Relaxed crystal structures

Li2Al2SiO6 (C222), relaxed in HSE06:
{"group": "C222", "cell": {"a": 5.27, "b": 9.1, "c": 5.717}, "sites": [["Li", "4i", 0, 0, 0.2828], ["Al", "4k", 0.25, 0.25, 0.3383], ["Si", "2b", 0, 0.5, 0], ["O", "4h", 0, 0.1761, 0.5], ["O", "8l", 0.1881, 0.4034, 0.1626]]}

CaHfSi2O7 (C2), relaxed in HSE06:
{"group": "C2", "cell": {"a": 6.844, "b": 8.657, "c": 4.685, "beta": 101.75}, "sites": [["Ca", "2a", 0, 0, 0], ["Hf", "2a", 0, 0.6101, 0], ["Si", "4c", 0.2121, 0.2858, 0.4171], ["O", "2b", 0, 0.232, 0.5], ["O", "4c", 0.1245, 0.7922, 0.2811], ["O", "4c", 0.1868, 0.4479, 0.2378], ["O", "4c", 0.2354, 0.6478, 0.7912]]}

Li2Al2SiO6 (Cc), relaxed in HSE06:
{"group": "Cc", "cell": {"a": 8.896, "b": 5.575, "c": 9.885, "beta": 107.7}, "sites": [["Li", "4a", 0.135, 0.5074, 0.0625], ["Li", "4a", 0.8923, 0.9315, 0.9849], ["Al", "4a", 1.0248, 0.7336, 0.3082], ["Al", "4a", 0.2403, 0.9141, 0.9698], ["Si", "4a", 0.9636, 0.7637, 0.7319], ["O", "4a", 1.0393, 0.7841, 0.9059], ["O", "4a", 1.0415, 0.4852, 0.2011], ["O", "4a", 1.0041, -0.0281, 0.1843], ["O", "4a", 0.2806, 0.7708, 0.1384], ["O", "4a", 0.2028, 0.7741, 0.4502], ["O", "4a", 0.8745, 0.7131, 0.3909]]}
